Relaxed structures: amorphous SiO2/HfO2 with an oxide layer of 75% Be and 25% Al

Each slab has the added oxide between SiO2 below and HfO2 above. Learned potentials melted, quenched and relaxed it. DFT then relaxed only its middle, for up to 12 steps.

A slab (Al2Be6Hf24O105Si24), relaxed in r2SCAN:
161
Lattice="10.5 0 0 0 10.5 0 0 0 28" pbc="T T F"
O 2.17 0.05 5.524
O 4.675 0.869 5.549
O 9.89 1.242 5.483
O 7.197 1.579 5.726
O 4.207 8.718 5.885
O 5.341 3.475 6.004
Si 0.76 0.581 6.176
Si 3.661 10.243 6.154
Si 5.706 1.906 6.269
O 4.379 6.017 6.263
O 2.787 3.875 6.366
Si 8.631 1.666 6.476
Si 4.265 4.461 6.718
Si 4.683 7.5 6.876
O 0.191 9.733 6.883
O 0.354 4.46 7.034
O 1.183 1.843 7.102
O 8.65 3.185 7.066
O 6.298 7.531 7.137
Si 1.56 3.396 7.313
O 8.454 5.859 7.44
O 8.646 0.603 7.719
Si 9.352 4.511 7.669
O 3.704 10.429 7.779
O 5.608 1.663 7.886
Si 7.62 7.162 8.024
O 8.622 8.437 8.021
Si 9.533 9.768 8.026
O 3.813 7.754 8.232
O 4.452 4.374 8.342
Si 4.726 0.668 8.809
O 2.054 3.38 8.858
O 9.582 4.357 9.265
Si 3.264 4.302 9.41
O 2.772 5.818 9.523
O 7.073 6.761 9.493
O 10.104 9.833 9.513
Si 3.601 7.184 9.707
O 3.572 1.247 9.838
O 5.619 10.375 9.902
O 0.544 6.364 10.515
Si 9.918 5.206 10.622
O 2.479 7.988 10.599
O 10.102 1.818 10.681
O 3.984 3.915 10.745
O 4.861 7.128 10.66
Si 10.373 0.275 10.786
O 7.762 0.878 10.848
O 1.517 10.488 10.94
Be 8.652 2.072 11.109
Si 7.175 6.464 11.089
Si 2.895 0.794 11.226
O 8.72 6.098 11.209
Si 6.28 0.601 11.259
Si 1.612 6.873 11.603
O 5.398 1.939 11.677
Be 2.156 9.147 11.695
O 8.033 3.184 11.894
O 10.38 4.357 11.91
O 6.436 5.226 11.917
Si 4.16 2.965 11.993
Be 5.242 7.587 12.017
O 2.782 2.09 12.145
O 6.842 7.718 12.109
O 9.867 10.079 12.149
O 3.441 10.02 12.159
O 2.457 5.818 12.451
O 1.326 8.159 12.588
O 6.188 10.097 12.56
Si 7.27 4.142 12.845
Be 7.17 8.973 13.158
O 4.249 3.925 13.268
Si 10.037 4.892 13.405
O 4.493 7.581 13.357
O 0.026 6.347 13.73
O 8.406 4.967 13.792
Si 9.787 10.223 13.754
Hf 4.556 9.841 13.988
O 9.493 1.292 14.096
O 8.465 9.301 14.056
O 4.612 1.223 14.214
O 6.563 3.547 14.2
Hf 3.443 5.817 14.232
O 0.185 3.733 14.306
Be 5.627 7.312 14.417
Al 0.769 7.771 14.363
O 6.274 8.673 14.625
O 0.498 9.527 14.553
Si 10.055 2.458 15.06
Hf 4.695 2.985 15.064
O 5.547 5.961 15.055
O 2.308 7.27 15.158
O 3.32 4.38 15.559
O 0.819 1.83 15.829
Hf 7.283 4.884 15.819
O 4.013 9.499 15.846
Hf 7.808 8.826 16.034
O 8.957 3.133 16.082
O 8.001 6.798 16.068
O 10.493 7.519 16.274
O 5.874 3.616 16.642
O 3.785 1.824 16.706
O 9.08 10.259 16.691
Hf 1.669 8.216 17.135
O 6.518 10.072 17.147
Hf 1.808 1.625 17.41
Hf 4.538 10.246 17.633
O 2.308 10.16 17.678
O 8.166 4.986 17.777
O 2.542 6.455 17.849
Hf 9.332 6.802 17.903
O 2.43 3.598 18.015
Be 1.742 5.013 18.032
Hf 4.458 3.297 18.125
Hf 9.165 3.252 18.171
O 8.105 8.332 18.168
O 4.739 8.368 18.448
Hf 8.207 10.461 18.382
O 7.863 1.882 18.492
O 0.224 5.066 18.492
Al 4.153 6.716 18.535
O 0.175 1.796 18.591
O 5.045 5.21 18.637
O 0.364 8.218 18.628
O 5.145 1.494 18.72
O 4.062 3.297 20.287
O 9.313 3.291 20.283
O 4.055 6.806 20.291
O 9.307 6.801 20.284
O 4.053 10.304 20.288
O 9.303 10.301 20.281
O 1.34 3.298 20.475
O 6.59 3.299 20.475
O 1.333 6.8 20.482
O 6.582 6.801 20.485
O 1.331 10.302 20.482
O 6.581 10.3 20.483
Hf 0.219 1.55 20.767
Hf 5.469 1.551 20.77
Hf 0.224 5.046 20.766
Hf 5.473 5.048 20.771
Hf 0.218 8.551 20.768
Hf 5.466 8.552 20.776
Hf 2.806 3.298 21.869
Hf 8.057 3.296 21.866
Hf 2.804 6.801 21.873
Hf 8.057 6.798 21.868
Hf 2.802 10.302 21.872
Hf 8.054 10.299 21.868
O 9.347 1.545 22.241
O 4.097 1.551 22.244
O 4.101 5.05 22.24
O 9.352 5.045 22.234
O 4.096 8.556 22.248
O 9.348 8.551 22.238
O 1.655 1.554 22.297
O 6.907 1.552 22.296
O 1.66 5.048 22.295
O 6.913 5.047 22.296
O 6.908 8.55 22.298
O 1.655 8.551 22.295

A slab (Al2Be6Hf24O105Si24), relaxed in r2SCAN:
161
Lattice="10.5 0 0 0 10.5 0 0 0 28" pbc="T T F"
O 2.688 8.373 5.376
O 5.634 8.903 5.416
O 8.114 7.74 5.473
O 8.917 5.226 5.708
O 0.233 7.231 5.697
O 9.83 2.774 5.92
O 2.514 5.866 6.046
O 7.098 3.295 6.124
Si 9.237 6.753 6.136
Si 4.132 8.754 6.078
O 1.936 1.716 6.196
Si 1.753 7.309 6.223
Si 7.04 8.724 6.22
O 4.581 2.198 6.386
Si 8.638 3.799 6.421
O 4.945 4.82 6.366
O 7.721 10.191 6.439
Si 0.407 1.832 6.748
O 3.812 10.216 6.686
O 10.269 0.332 6.792
Si 5.612 3.394 6.79
Si 3.354 1.25 6.897
Si 3.883 5.871 6.941
O 4.424 7.41 6.966
Si 8.854 0.055 7.552
O 6.888 8.104 7.741
O 9.16 6.843 7.759
O 1.863 7.658 7.843
O 8.757 3.938 8.048
O 0.353 2.418 8.286
O 8.46 1.379 8.402
O 5.71 3.415 8.394
O 3.043 1.366 8.466
O 3.432 5.638 8.496
Si 8.254 7.881 8.613
O 9.001 9.326 8.596
Si 9.342 2.672 8.88
Si 2.546 6.866 9.121
Si 3.565 1.435 9.969
Si 5.513 3.556 9.975
O 3.465 7.876 10.025
O 4.86 0.47 10.055
O 1.419 6.272 10.129
O 7.85 7.479 10.1
O 4.073 2.921 10.374
O 5.585 5.108 10.383
O 9.231 2.558 10.482
O 6.717 2.868 10.815
O 2.312 0.979 10.883
O 7.41 0.394 11.006
Si 5.817 0.048 11.301
Si 7.939 1.93 11.28
O 9.56 5.995 11.306
Si 0.546 6.638 11.428
Si 8.27 6.928 11.547
Si 4.11 8.103 11.512
O 0.37 8.261 11.533
O 5.521 8.955 11.469
Si 5.628 5.547 11.939
O 4.503 6.667 12.15
O 0.033 0.319 12.215
Si 1.516 1.142 12.256
O 7.091 6.146 12.276
O 5.405 0.916 12.572
O 8.657 8.144 12.604
O 3.091 8.755 12.558
Si 10.109 9.191 12.691
O 1.123 5.943 12.774
O 8.381 2.022 12.866
O 1.308 2.596 12.884
O 5.328 4.304 12.901
O 2.347 0.564 13.544
Be 9.501 1.006 13.522
O 8.929 10.033 13.806
Be 7.623 2.77 14.035
O 0.653 8.984 13.963
Be 8.034 8.626 14.143
Al 5.095 1.203 14.227
Al 4.293 4.162 14.241
Si 1.27 5.389 14.266
Hf 2.719 9.262 14.447
O 3.882 2.503 14.547
O 2.885 5.248 14.453
O 8.204 4.054 14.576
O 0.608 3.987 14.838
O 10.375 1.207 14.925
O 6.638 1.883 14.932
Hf 1.77 2.141 14.91
Be 5.211 8.694 14.913
O 4.637 10.13 14.867
O 4.005 7.734 15.035
O 6.674 8.393 14.987
O 0.482 6.35 15.332
O 8.989 8.08 15.278
Be 3.743 6.268 15.489
O 5.031 5.071 15.572
Hf 10.121 9.701 15.657
Hf 9.405 4.606 15.957
O 2.425 0.514 16.096
O 1.519 8.745 16.236
O 8.178 10.274 16.625
O 8.043 5.935 16.7
Hf 7.604 7.888 16.782
O 2.318 3.206 16.897
O 2.884 6.263 16.862
Hf 7.173 1.65 16.96
Hf 6.326 4.818 16.988
O 8.034 3.415 17.096
Hf 0.939 7.043 17.245
O 5.42 2.465 17.378
O 5.743 6.88 17.455
O 0.295 5.087 17.566
O 9.808 8.216 17.578
O 0.201 0.133 17.722
Be 1.631 4.36 17.672
Hf 2.08 10.166 17.82
Hf 3.726 2.969 18.371
Hf 4.03 6.456 18.465
Hf 8.944 9.972 18.545
O 5.096 4.694 18.558
O 2.396 8.134 18.694
O 7.725 1.088 18.834
O 7.582 8.511 18.769
O 2.75 1.254 18.864
O 2.589 4.729 18.892
O 3.759 3.004 20.537
O 9.01 2.996 20.539
O 3.765 6.496 20.537
O 9.013 6.499 20.537
O 3.763 9.994 20.54
O 9.013 9.996 20.539
O 1.234 2.997 20.735
O 6.484 2.998 20.733
O 1.24 6.499 20.729
O 6.489 6.499 20.736
O 1.237 9.998 20.735
O 6.487 9.996 20.731
Hf 2.35 1.248 21.024
Hf 7.601 1.248 21.023
Hf 2.352 4.748 21.021
Hf 7.601 4.748 21.023
Hf 2.356 8.249 21.023
Hf 7.605 8.248 21.024
Hf 5.013 2.998 22.121
Hf 10.264 2.996 22.123
Hf 5.018 6.497 22.123
Hf 10.271 6.497 22.119
Hf 5.021 9.996 22.121
Hf 10.268 9.995 22.123
O 6.164 1.246 22.546
O 8.973 1.248 22.496
O 3.724 1.253 22.492
O 0.914 4.748 22.544
O 6.163 4.746 22.547
O 3.721 4.751 22.498
O 8.973 4.751 22.494
O 0.92 8.246 22.546
O 3.729 8.247 22.497
O 6.17 8.249 22.549
O 8.979 8.249 22.497
O 0.913 1.246 22.55

A slab (Al2Be6Hf24O105Si24), relaxed in r2SCAN:
161
Lattice="10.5 0 0 0 10.5 0 0 0 28" pbc="T T F"
O 8.064 9.692 5.314
O 6.904 7.275 5.555
O 8.141 2.042 5.755
O 1.685 6.778 5.825
O 9.667 7.594 5.829
O 1.143 9.414 5.819
O 4.306 6.373 5.951
Si 8.178 8.204 6.019
O 1.596 1.596 6.133
O 2.412 4.269 6.193
Si 8.206 0.493 6.309
Si 0.683 7.931 6.353
O 10.346 3.455 6.507
Si 2.838 5.842 6.478
Si 5.647 7.048 6.607
Si 0.858 0.258 6.7
O 9.749 0.4 6.823
Si 1.409 3.101 6.766
Si 8.802 3.103 6.832
O 8.108 4.556 7.006
O 5.395 8.51 7.337
O 6.993 0.261 7.403
O 7.948 8.412 7.639
O 6.148 6.028 7.755
O 0.767 7.976 7.983
O 2.857 6.079 8.072
Si 6.639 9.309 8.072
O 8.52 2.298 8.228
O 1.36 10.481 8.223
Si 7.375 5.182 8.324
O 1.627 2.932 8.353
Si 0.899 9.18 9.074
O 8.466 5.99 9.23
O 6.852 3.969 9.258
Si 3.459 5.61 9.532
O 6.23 9.235 9.544
O 3.642 3.982 9.577
Si 7.9 2.813 9.725
Si 2.416 2.914 9.772
O 4.896 6.307 9.94
O 10.021 9.347 9.96
O 2.237 9.246 10.099
O 2.932 1.418 10.179
O 9.005 3.72 10.489
O 2.262 6.022 10.552
Si 8.806 5.324 10.683
O 1.435 3.555 10.907
Si 3.091 10.439 10.869
O 7.237 1.937 10.959
Si 6.089 9.334 11.102
O 4.695 10.167 11.226
O 10.232 5.675 11.342
Si 5.759 6.306 11.338
Si 9.224 9.407 11.388
Si 1.288 5.097 11.477
O 7.626 9.796 11.451
O 7.45 5.83 11.574
O 5.921 7.875 11.779
O 9.286 7.948 12.091
O 9.959 0.091 12.283
O 4.884 5.452 12.302
O 2.454 10.496 12.34
Si 7.068 2.136 12.645
O 1.667 5.203 12.999
O 5.908 3.129 13.085
O 8.496 2.664 13.228
Be 5.258 4.472 13.358
O 6.782 0.721 13.544
Hf 8.476 7.104 13.674
Si 2.573 10.145 13.891
Si 10.099 10.416 13.885
O 8.889 9.335 14.174
Be 1.677 4.467 14.279
O 1.021 9.786 14.301
O 3.589 9.002 14.354
O 8.179 5.135 14.499
O 6.709 7.865 14.469
O 3.015 1.021 14.625
O 5.432 5.313 14.706
O 2.841 3.668 14.845
Be 5.45 6.859 14.916
Hf 7.114 9.853 14.885
O 9.867 1.185 14.952
Hf 9.144 3.323 14.951
O 0.275 4.482 15.07
O 9.739 7.137 15.177
Si 2.915 2.282 15.582
Al 6.809 4.822 15.578
Be 0.079 5.875 15.796
Be 3.877 8.658 15.796
O 4.59 7.324 16.107
O 7.277 3.267 16.229
O 1.293 6.717 16.464
O 1.595 2.088 16.609
O 8.712 9.744 16.607
O 6.163 10.233 16.631
O 4.076 2.18 16.776
O 6.78 6.042 16.85
O 3.688 9.712 16.923
Hf 10.112 8.06 16.989
O 0.832 9.686 17.034
Hf 10.195 0.945 17.114
O 9.57 2.914 17.062
O 9.702 5.779 17.352
Al 4.698 0.617 17.486
Hf 4.86 6.345 17.871
Be 9.946 4.234 17.962
O 3.388 4.85 18.046
Hf 7.514 2.781 18.287
Hf 1.796 6.068 18.265
Hf 7.4 9.744 18.258
O 8.55 0.961 18.415
Hf 2.443 2.548 18.41
O 8.607 8.01 18.393
Hf 2.338 9.446 18.384
Hf 7.898 6.081 18.499
O 3.277 7.548 18.456
O 6.022 0.983 18.741
O 0.873 4.22 18.726
O 3.37 0.787 18.778
O 0.83 1.114 18.812
O 6.123 4.551 18.786
O 6.066 7.762 18.802
O 0.767 7.882 18.813
O 8.689 4.243 18.946
O 7.241 2.648 20.46
O 1.986 2.652 20.452
O 1.99 6.147 20.451
O 7.241 6.142 20.456
O 1.986 9.645 20.451
O 7.235 9.651 20.458
O 4.711 2.648 20.645
O 9.962 6.151 20.648
O 9.955 9.648 20.643
O 9.962 2.652 20.656
O 4.714 6.148 20.653
O 4.71 9.65 20.654
Hf 0.571 0.898 20.932
Hf 5.826 0.9 20.943
Hf 0.577 4.402 20.937
Hf 5.828 4.397 20.939
Hf 0.575 7.901 20.933
Hf 5.824 7.899 20.94
Hf 3.238 2.647 22.036
Hf 8.489 2.649 22.046
Hf 3.238 6.147 22.039
Hf 8.491 6.148 22.041
Hf 3.235 9.648 22.038
Hf 8.489 9.647 22.04
O 1.939 0.898 22.404
O 7.192 0.902 22.419
O 1.94 4.403 22.414
O 7.192 4.398 22.418
O 1.942 7.9 22.408
O 7.195 7.898 22.41
O 4.38 0.902 22.464
O 9.634 0.894 22.46
O 4.382 4.394 22.459
O 9.636 4.403 22.465
O 4.383 7.897 22.464
O 9.637 7.901 22.461

A slab (Al2Be6Hf24O105Si24), relaxed in r2SCAN:
161
Lattice="10.5 0 0 0 10.5 0 0 0 28" pbc="T T F"
O 3.106 8.949 5.252
O 0.48 10.253 5.281
O 5.95 8.423 5.404
O 4.925 0.256 5.733
O 8.492 9.428 5.84
Si 4.584 9.181 5.93
O 8.967 1.576 5.982
Si 1.683 9.349 5.976
O 7.892 6.78 6.079
Si 9.61 0.079 6.16
Si 7.364 8.308 6.248
O 0.907 7.991 6.369
O 6.48 2.259 6.496
O 8.209 4.13 6.672
O 10.202 5.732 6.791
Si 5.309 1.259 6.937
Si 8.014 2.541 6.904
Si 8.597 5.654 7.022
O 3.987 2.076 7.306
O 2.145 10.183 7.287
Si 0.682 6.831 7.447
O 4.511 8.769 7.524
O 10.131 0.107 7.717
O 2.105 6.207 7.819
O 7.072 8.589 7.831
O 5.833 0.377 8.2
Si 1.116 0.447 8.281
O 1.533 2.036 8.266
O 8.243 2.182 8.476
Si 3.064 2.583 8.504
Si 5.747 9.278 8.47
O 3.358 4.165 8.571
O 8.265 6.064 8.572
O 0.012 7.313 8.852
Si 2.675 5.5 9.139
Si 9.136 6.876 9.707
O 1.2 10.321 9.773
O 3.564 1.87 9.884
O 3.607 6.609 9.902
Si 8.389 1.692 9.974
O 7.646 0.281 10.139
O 5.85 8.965 10.064
O 1.566 4.93 10.199
O 8.391 8.202 10.345
O 9.826 1.386 10.653
O 7.827 3.038 10.691
Si 7.308 9.337 10.766
O 9.384 5.908 10.977
Si 0.591 0.49 11.119
Si 3.165 1.95 11.451
Si 3.864 6.996 11.461
O 1.606 1.587 11.683
Si 2.002 4.601 11.724
O 3.194 3.542 11.838
O 5.386 6.597 11.831
Si 7.364 3.202 12.213
O 2.707 5.986 12.223
O 0.344 9.861 12.264
O 4.033 1.07 12.421
Al 9.608 5.067 12.444
O 3.449 8.2 12.425
O 7.243 9.633 12.378
O 6.695 1.788 12.53
O 6.303 4.347 12.458
O 0.715 4.29 12.639
O 8.708 3.611 13.082
Si 5.896 5.754 13.135
Si 7.138 0.458 13.334
O 9.973 5.977 13.912
O 7.156 6.459 13.864
Si 0.379 9.519 13.856
O 8.442 0.942 14.142
Al 4.313 1.343 14.096
O 4.583 5.498 14.068
Hf 2.946 7.044 14.126
O 5.816 0.311 14.291
Be 0.693 4.803 14.299
O 9.478 8.901 14.294
Be 3.616 4.295 14.496
O 1.448 8.389 14.459
O 0.874 0.385 14.649
O 4.025 2.895 14.683
O 2.184 5.121 14.692
Hf 8.707 7.193 14.928
Hf 9.066 2.611 15.114
O 4.444 7.891 15.101
O 3.501 0.131 15.245
O 0.044 4.007 15.556
O 7.544 3.594 15.69
O 7.253 8.931 15.848
Hf 5.312 9.521 15.846
Si 1.993 0.309 15.853
Be 1.297 8.02 16.213
O 10.473 7.125 16.45
O 2.494 6.95 16.466
Be 4.076 7.261 16.575
O 1.973 1.641 16.723
O 8.181 6.306 16.685
O 9.12 1.375 16.806
O 1.505 9.576 16.849
O 5.228 6.046 16.966
O 6.061 0.527 17.095
Hf 1.066 5.252 17.072
Hf 6.912 4.75 17.186
Hf 7.952 10.09 17.387
O 4.613 8.523 17.511
O 2.733 4.29 17.726
O 5.23 3.688 17.842
Be 4.195 4.933 17.958
O 9.732 9.206 18.006
Be 0.514 10.052 17.999
O 0.38 3.483 18.257
Hf 9.163 7.228 18.335
O 7.679 3.327 18.411
Hf 5.837 1.944 18.537
Hf 2.21 2.413 18.49
O 7.385 8.526 18.53
Hf 9.349 2.297 18.619
Hf 5.714 7.305 18.642
O 0.248 6.048 18.799
O 0.567 0.844 18.925
O 3.954 1.34 18.938
O 7.653 0.835 19.047
O 7.391 5.989 18.971
O 4.2 5.98 19.128
O 2.251 2.058 20.661
O 5.752 2.057 20.665
O 9.252 2.058 20.664
O 2.253 7.309 20.67
O 5.752 7.305 20.668
O 9.255 7.309 20.667
O 2.256 4.782 20.86
O 5.754 4.779 20.861
O 9.255 4.782 20.865
O 2.255 10.03 20.863
O 5.755 10.028 20.859
O 9.254 10.03 20.861
Hf 0.503 0.645 21.146
Hf 4.006 0.643 21.145
Hf 7.506 0.645 21.148
Hf 4.005 5.896 21.15
Hf 7.505 5.894 21.149
Hf 0.505 5.897 21.152
Hf 2.255 3.307 22.247
Hf 5.754 3.307 22.251
Hf 9.254 3.307 22.25
Hf 2.253 8.559 22.255
Hf 5.754 8.558 22.251
Hf 9.254 8.558 22.252
O 0.504 2.012 22.618
O 4.004 2.011 22.615
O 7.505 2.011 22.622
O 0.503 7.263 22.626
O 4.006 7.262 22.623
O 7.505 7.262 22.621
O 0.507 4.452 22.674
O 4.004 4.453 22.675
O 7.503 4.452 22.677
O 0.503 9.706 22.674
O 4.005 9.704 22.675
O 7.503 9.703 22.676

A slab (Al2Be6Hf24O105Si24), relaxed in r2SCAN:
161
Lattice="10.5 0 0 0 10.5 0 0 0 28" pbc="T T F"
O 5.563 3.87 5.318
O 8.309 4.967 5.332
O 2.836 3.386 5.552
O 0.028 6.51 5.592
O 0.514 9.245 5.708
O 0.252 3.848 5.816
O 1.137 1.319 6.01
Si 7.028 4.199 6.02
Si 9.777 5.136 6.054
O 6.629 0.207 6.213
O 9.182 0.542 6.232
O 7.637 2.713 6.228
Si 4.324 3.213 6.194
O 4.456 1.588 6.323
Si 1.472 2.885 6.289
Si 0.607 7.782 6.422
O 4.326 9.26 6.372
Si 0.201 0.11 6.543
Si 7.81 1.194 6.728
O 2.194 7.564 6.74
Si 5.103 0.162 6.765
O 6.644 5.121 7.315
Si 3.623 8.075 7.311
O 4.559 6.758 7.524
O 4.365 4.037 7.617
O 9.522 5.233 7.641
O 10.154 7.907 7.745
O 1.792 2.909 7.88
Si 5.218 5.362 8.083
O 0.399 10.289 8.164
O 7.838 1.337 8.33
O 5.194 0.178 8.372
O 3.38 8.829 8.736
Si 10.381 8.952 8.977
Si 9.548 4.737 9.166
O 10.299 3.332 9.315
Si 1.364 2.957 9.474
Si 4.388 9.842 9.505
O 5.544 5.453 9.627
O 8.042 4.439 9.725
O 9.014 9.222 9.85
Si 7.727 1.472 9.899
O 10.389 5.818 9.993
O 7.742 6.98 10.024
O 0.955 8.26 9.956
O 1.443 1.569 10.316
Si 7.015 5.558 10.339
O 3.705 0.471 10.396
O 2.161 4.073 10.371
O 5.366 8.915 10.383
O 6.351 1.292 10.655
O 8.923 1.754 10.863
Si 0.532 6.992 10.886
Si 8.448 8.11 10.955
Si 2.469 0.847 11.361
O 1.856 6.426 11.611
O 6.668 5.396 11.847
O 9.758 7.545 11.759
Si 2.212 4.817 11.851
O 7.372 8.695 11.987
Si 5.731 8.775 11.964
O 2.028 9.965 12.078
Si 6.113 1.132 12.354
O 3.78 4.677 12.429
O 2.959 1.939 12.496
Si 8.743 2.001 12.549
O 5.035 7.501 12.619
O 5.312 10.233 12.623
Al 5.248 5.764 12.74
O 7.597 0.876 12.905
O 5.509 2.521 12.898
O 8.134 3.416 12.916
O 1.192 4.275 12.927
Be 4.066 3.12 13.104
O 10.106 1.551 13.222
Al 2.199 9.341 13.668
Be 6.829 3.557 13.829
Be 2.625 1.831 14.003
Be 0.459 4.583 14.238
O 5.848 5.022 14.206
O 2.041 0.515 14.516
Be 10.23 1.986 14.635
O 0.595 8.998 14.65
O 3.479 2.893 14.721
O 3.346 8.556 14.695
O 0.099 5.962 14.817
O 0.22 3.311 15.15
O 6.984 2.82 15.191
Si 0.92 10.36 15.504
Be 5.604 5.532 15.578
O 10.291 0.936 15.867
Hf 10.388 7.354 16.034
O 5.409 6.894 16.354
O 8.409 6.552 16.499
O 1.9 7.158 16.649
Hf 3.603 8.273 16.591
Hf 3.579 3.234 16.71
O 5.335 4.457 16.706
O 1.815 9.779 16.74
O 1.924 4.454 16.837
O 8.874 9.087 16.766
O 5.459 9.393 16.817
Hf 6.937 2.966 17.039
Hf 7.121 8.055 17.088
Hf 0.313 3.072 17.166
O 8.859 3.779 17.152
O 2.177 1.95 17.358
O 4.989 1.939 17.468
O 7.407 1.204 17.863
O 10.448 6.65 18.036
Hf 5.515 0.21 18.295
Hf 8.773 5.476 18.271
Hf 1.857 5.835 18.28
Hf 8.991 10.483 18.258
O 10.403 1.47 18.409
Hf 5.26 5.677 18.409
O 3.679 6.937 18.384
Hf 1.701 0.324 18.451
O 7.032 6.781 18.605
O 3.604 9.869 18.696
O 0.219 4.311 18.83
O 3.667 4.311 18.767
O 6.971 4.254 18.807
O 7.169 9.407 18.801
O 0.193 9.484 18.867
O 1.871 0.197 20.453
O 5.376 0.194 20.452
O 8.874 0.198 20.453
O 1.88 5.447 20.466
O 5.379 5.446 20.466
O 8.881 5.452 20.472
O 1.879 8.167 20.65
O 1.875 2.92 20.658
O 5.378 2.919 20.655
O 8.877 2.924 20.661
O 5.377 8.165 20.651
O 8.878 8.17 20.659
Hf 3.627 4.035 20.947
Hf 0.129 9.286 20.935
Hf 3.628 9.284 20.933
Hf 7.127 9.283 20.937
Hf 0.128 4.038 20.954
Hf 7.127 4.038 20.952
Hf 1.874 1.445 22.041
Hf 5.375 1.445 22.04
Hf 8.874 1.445 22.042
Hf 1.881 6.701 22.048
Hf 5.378 6.699 22.049
Hf 8.88 6.702 22.055
O 0.123 0.151 22.41
O 3.626 0.152 22.404
O 7.124 0.151 22.409
O 0.135 5.405 22.43
O 3.631 5.404 22.421
O 7.128 5.404 22.427
O 0.125 2.592 22.475
O 3.625 2.593 22.47
O 7.124 2.593 22.474
O 0.132 7.848 22.468
O 3.629 7.849 22.469
O 7.126 7.847 22.47

A slab (Al2Be6Hf24O105Si24), relaxed in r2SCAN:
161
Lattice="10.5 0 0 0 10.5 0 0 0 28" pbc="T T F"
O 8.124 0.929 5.322
O 9.106 3.44 5.522
O 7.974 6.078 5.465
O 7.489 8.835 5.539
O 5.513 0.102 5.635
O 0.269 1.223 5.593
Si 9.298 1.867 5.96
Si 7.098 10.354 5.983
O 2.879 0.58 6.134
O 4.642 2.486 6.226
Si 8.251 4.642 6.244
Si 7.268 7.373 6.219
O 5.643 7.14 6.259
O 6.774 4.021 6.444
O 1.047 9.253 6.398
Si 1.318 0.357 6.514
Si 4.408 0.924 6.518
O 4.247 4.987 6.481
O 2.831 7.26 6.578
Si 5.257 3.793 6.913
Si 4.265 6.544 6.901
Si 1.547 7.996 7.304
O 7.22 0.104 7.595
O 9.171 1.807 7.58
O 9.016 5.047 7.633
O 0.276 7.023 7.587
O 8.074 7.434 7.652
O 4.71 0.629 8.108
O 1.049 0.831 8.051
Si 9.333 6.546 8.207
O 5.75 8.758 8.412
O 5.366 3.629 8.525
O 4.401 6.579 8.523
Si 6.03 10.327 8.649
Si 10.263 1.562 8.732
O 2.059 8.61 8.712
O 2.837 3.448 9.085
O 0.215 2.875 9.506
Si 5.101 7.656 9.514
O 9.582 0.428 9.65
Si 4.342 3.415 9.756
O 9.556 6.726 9.8
O 6.43 0.398 10.081
Si 1.588 3.403 10.147
Si 2.465 8.907 10.23
O 3.925 8.218 10.478
O 4.476 2.02 10.555
O 6.198 7.07 10.572
O 1.19 4.84 10.744
O 2.62 10.42 10.652
Be 3.142 1.286 10.799
O 4.353 4.647 10.854
Si 10.227 7.552 11.033
O 1.236 8.127 10.973
Si 9.345 10.445 11.141
O 9.208 8.816 11.266
O 2.075 2.414 11.387
Si 6.557 1.079 11.551
O 8.142 0.798 11.793
O 0.159 0.303 12.003
O 7.416 5.184 12.07
Si 6.56 6.544 12.086
O 6.409 2.597 12.268
Si 1.024 5.34 12.28
O 10.385 6.489 12.287
Si 3.991 5.022 12.387
O 5.721 0.07 12.509
O 2.566 5.744 12.676
Be 6.99 3.974 12.784
O 5.137 6.068 12.903
O 7.284 7.67 12.975
O 3.939 3.553 13.232
O 0.668 4.087 13.273
Si 0.144 10.306 13.533
Hf 1.956 2.641 13.562
Be 5.382 2.84 13.575
O 0.988 8.956 13.895
O 9.125 10.114 14.003
Si 5.378 0.049 14.084
Al 7.984 8.808 14.062
O 1.085 0.938 14.244
O 3.813 10.253 14.193
O 6.283 4.009 14.349
O 5.676 1.589 14.581
O 6.455 9.517 14.817
Hf 2.308 9.48 15.213
O 2.273 2.837 15.449
O 8.803 7.957 15.434
Al 5.652 5.338 15.55
Be 8.125 6.622 15.759
O 2.791 7.734 15.816
O 6.525 6.861 15.894
Hf 6.575 2.62 16.201
O 4.001 5.184 16.151
O 8.902 5.441 16.415
O 8.539 2.406 16.614
O 0.926 9.964 16.724
O 4.76 10.05 16.725
O 6.628 4.452 16.787
O 4.722 2.403 16.933
Hf 6.403 8.84 16.871
O 1.301 4.737 16.961
O 8.01 10.071 17.033
Hf 3.103 3.557 17.063
Hf 10.029 3.892 17.084
Hf 9.755 8.589 17.193
Hf 2.44 6.523 17.309
O 0.656 7.366 17.686
O 8.009 7.619 17.964
O 6.587 1.601 18.199
O 10.406 2.013 18.157
Hf 4.626 0.8 18.267
Hf 8.491 1.056 18.269
O 2.747 1.82 18.277
Hf 7.75 5.665 18.284
O 4.154 7.26 18.3
Hf 1.242 0.53 18.425
O 3.183 4.901 18.711
O 9.369 4.523 18.806
O 9.843 9.958 18.843
O 5.796 9.445 18.855
O 3.029 9.762 18.903
O 6.018 5.131 19.007
Be 4.532 5.801 18.98
Be 4.332 8.627 19.018
O 0.999 0.66 20.532
O 4.499 0.667 20.529
O 7.999 0.668 20.531
O 1.003 5.91 20.536
O 4.5 5.919 20.533
O 7.999 5.92 20.536
O 1.002 3.385 20.726
O 4.5 3.393 20.729
O 8.003 3.394 20.724
O 1 8.634 20.717
O 4.501 8.641 20.731
O 7.999 8.641 20.729
Hf 2.75 4.506 21.019
Hf 6.252 4.51 21.014
Hf 9.754 4.508 21.018
Hf 2.749 9.755 21.01
Hf 6.249 9.758 21.016
Hf 9.751 9.757 21.011
Hf 0.999 1.917 22.117
Hf 4.499 1.92 22.115
Hf 8 1.924 22.113
Hf 1 7.172 22.115
Hf 4.499 7.17 22.12
Hf 7.999 7.173 22.12
O 2.749 0.625 22.482
O 6.247 0.63 22.485
O 9.749 0.627 22.484
O 2.748 3.067 22.547
O 6.253 3.07 22.539
O 9.75 3.069 22.544
O 2.753 5.877 22.49
O 6.248 5.879 22.488
O 9.75 5.879 22.489
O 2.745 8.319 22.541
O 6.25 8.321 22.548
O 9.754 8.322 22.54
